Relaxed structures from a DFT study of CH2NH adsorbed on Ir(111)

They can include metastable forms and reference structures, such as a clean host or a free molecule. Learned potentials proposed many of the starting structures, and made any amorphous part.

A slab (CH3Ir96N), relaxed in rev-vdW-DF2 with the first 64 atoms held:
101
Lattice="10.9144 0 0 -5.4572 9.4522 0 0 0 27.5" pbc="T T F"
Ir 1.364 0.788 6
Ir 4.093 0.788 6
Ir 6.822 0.788 6
Ir 9.55 0.788 6
Ir 0 3.151 6
Ir 2.729 3.151 6
Ir 5.457 3.151 6
Ir 8.186 3.151 6
Ir -1.364 5.514 6
Ir 1.364 5.514 6
Ir 4.093 5.514 6
Ir 6.822 5.514 6
Ir -2.729 7.877 6
Ir 0 7.877 6
Ir 2.729 7.877 6
Ir 5.457 7.877 6
Ir 0 0 8.228
Ir 2.729 0 8.228
Ir 5.457 0 8.228
Ir 8.186 0 8.228
Ir -1.364 2.363 8.228
Ir 1.364 2.363 8.228
Ir 4.093 2.363 8.228
Ir 6.822 2.363 8.228
Ir -2.729 4.726 8.228
Ir 0 4.726 8.228
Ir 2.729 4.726 8.228
Ir 5.457 4.726 8.228
Ir -4.093 7.089 8.228
Ir -1.364 7.089 8.228
Ir 1.364 7.089 8.228
Ir 4.093 7.089 8.228
Ir 0 1.575 10.456
Ir 2.729 1.575 10.456
Ir 5.457 1.575 10.456
Ir 8.186 1.575 10.456
Ir -1.364 3.938 10.456
Ir 1.364 3.938 10.456
Ir 4.093 3.938 10.456
Ir 6.822 3.938 10.456
Ir -2.729 6.301 10.456
Ir 0 6.301 10.456
Ir 2.729 6.301 10.456
Ir 5.457 6.301 10.456
Ir -4.093 8.665 10.456
Ir -1.364 8.665 10.456
Ir 1.364 8.665 10.456
Ir 4.093 8.665 10.456
Ir 1.364 0.788 12.684
Ir 4.093 0.788 12.684
Ir 6.822 0.788 12.684
Ir 9.55 0.788 12.684
Ir 0 3.151 12.684
Ir 2.729 3.151 12.684
Ir 5.457 3.151 12.684
Ir 8.186 3.151 12.684
Ir -1.364 5.514 12.684
Ir 1.364 5.514 12.684
Ir 4.093 5.514 12.684
Ir 6.822 5.514 12.684
Ir -2.729 7.877 12.684
Ir 0 7.877 12.684
Ir 2.729 7.877 12.684
Ir 5.457 7.877 12.684
Ir 5.468 0.005 14.914
Ir 8.19 0.005 14.907
Ir 9.532 2.346 14.92
Ir 1.367 2.353 14.91
Ir 4.119 2.352 14.923
Ir 6.825 2.366 14.895
Ir -0.003 4.712 14.893
Ir 2.739 4.713 14.897
Ir 5.467 4.714 14.905
Ir 8.184 4.71 14.911
Ir -4.088 7.081 14.896
Ir -1.362 7.082 14.902
Ir 1.368 7.087 14.887
Ir 4.098 7.082 14.907
Ir -5.454 9.447 14.899
Ir -2.72 9.448 14.898
Ir 0.007 1.563 17.085
Ir 2.746 1.558 17.083
Ir -1.328 3.936 17.072
Ir 1.375 3.928 17.082
Ir 4.081 3.94 17.074
Ir -2.708 6.307 17.082
Ir 0.013 6.283 17.079
Ir 2.736 6.283 17.079
Ir 5.465 6.31 17.08
Ir -1.36 8.646 17.085
Ir 1.38 8.595 17.061
Ir 4.113 8.643 17.088
Ir -4.078 8.658 17.083
Ir 5.474 1.56 17.17
Ir 8.197 1.557 17.168
Ir 6.826 3.999 17.166
N 6.84 1.796 18.738
C 6.841 3.204 19.114
H 6.838 1.095 19.489
H 5.934 3.481 19.672
H 7.755 3.481 19.663

A slab (CH3Ir96N), relaxed in rev-vdW-DF2 with the first 64 atoms held:
101
Lattice="10.9144 0 0 -5.4572 9.4522 0 0 0 27.5" pbc="T T F"
Ir 1.364 0.788 6
Ir 4.093 0.788 6
Ir 6.822 0.788 6
Ir 9.55 0.788 6
Ir 0 3.151 6
Ir 2.729 3.151 6
Ir 5.457 3.151 6
Ir 8.186 3.151 6
Ir -1.364 5.514 6
Ir 1.364 5.514 6
Ir 4.093 5.514 6
Ir 6.822 5.514 6
Ir -2.729 7.877 6
Ir 0 7.877 6
Ir 2.729 7.877 6
Ir 5.457 7.877 6
Ir 0 0 8.228
Ir 2.729 0 8.228
Ir 5.457 0 8.228
Ir 8.186 0 8.228
Ir -1.364 2.363 8.228
Ir 1.364 2.363 8.228
Ir 4.093 2.363 8.228
Ir 6.822 2.363 8.228
Ir -2.729 4.726 8.228
Ir 0 4.726 8.228
Ir 2.729 4.726 8.228
Ir 5.457 4.726 8.228
Ir -4.093 7.089 8.228
Ir -1.364 7.089 8.228
Ir 1.364 7.089 8.228
Ir 4.093 7.089 8.228
Ir 0 1.575 10.456
Ir 2.729 1.575 10.456
Ir 5.457 1.575 10.456
Ir 8.186 1.575 10.456
Ir -1.364 3.938 10.456
Ir 1.364 3.938 10.456
Ir 4.093 3.938 10.456
Ir 6.822 3.938 10.456
Ir -2.729 6.301 10.456
Ir 0 6.301 10.456
Ir 2.729 6.301 10.456
Ir 5.457 6.301 10.456
Ir -4.093 8.665 10.456
Ir -1.364 8.665 10.456
Ir 1.364 8.665 10.456
Ir 4.093 8.665 10.456
Ir 1.364 0.788 12.684
Ir 4.093 0.788 12.684
Ir 6.822 0.788 12.684
Ir 9.55 0.788 12.684
Ir 0 3.151 12.684
Ir 2.729 3.151 12.684
Ir 5.457 3.151 12.684
Ir 8.186 3.151 12.684
Ir -1.364 5.514 12.684
Ir 1.364 5.514 12.684
Ir 4.093 5.514 12.684
Ir 6.822 5.514 12.684
Ir -2.729 7.877 12.684
Ir 0 7.877 12.684
Ir 2.729 7.877 12.684
Ir 5.457 7.877 12.684
Ir -1.357 2.365 14.899
Ir 1.367 2.363 14.897
Ir 4.097 2.361 14.9
Ir 6.825 2.361 14.9
Ir -2.718 4.725 14.898
Ir 0.006 4.737 14.924
Ir 2.727 4.727 14.9
Ir 5.461 4.723 14.9
Ir -4.087 7.088 14.9
Ir -1.348 7.08 14.926
Ir 1.358 7.078 14.924
Ir 4.095 7.087 14.897
Ir -2.724 9.447 14.9
Ir 0.006 9.444 14.898
Ir 2.731 9.445 14.899
Ir -5.454 9.45 14.9
Ir 0.012 1.568 17.082
Ir 2.74 1.569 17.082
Ir 5.47 1.571 17.082
Ir 8.199 1.568 17.085
Ir -1.367 3.916 17.076
Ir 1.391 3.912 17.079
Ir 4.105 3.931 17.085
Ir 6.832 3.93 17.082
Ir -2.742 6.29 17.078
Ir 2.765 6.291 17.079
Ir 5.469 6.295 17.082
Ir -4.084 8.659 17.084
Ir -1.361 8.682 17.078
Ir 1.382 8.678 17.077
Ir 4.105 8.658 17.082
Ir 0.007 6.298 17.224
N 0.066 6.265 19.254
H 0.913 5.813 19.619
H -1.675 7.19 19.838
C -0.749 6.697 20.148
H -0.518 6.571 21.209
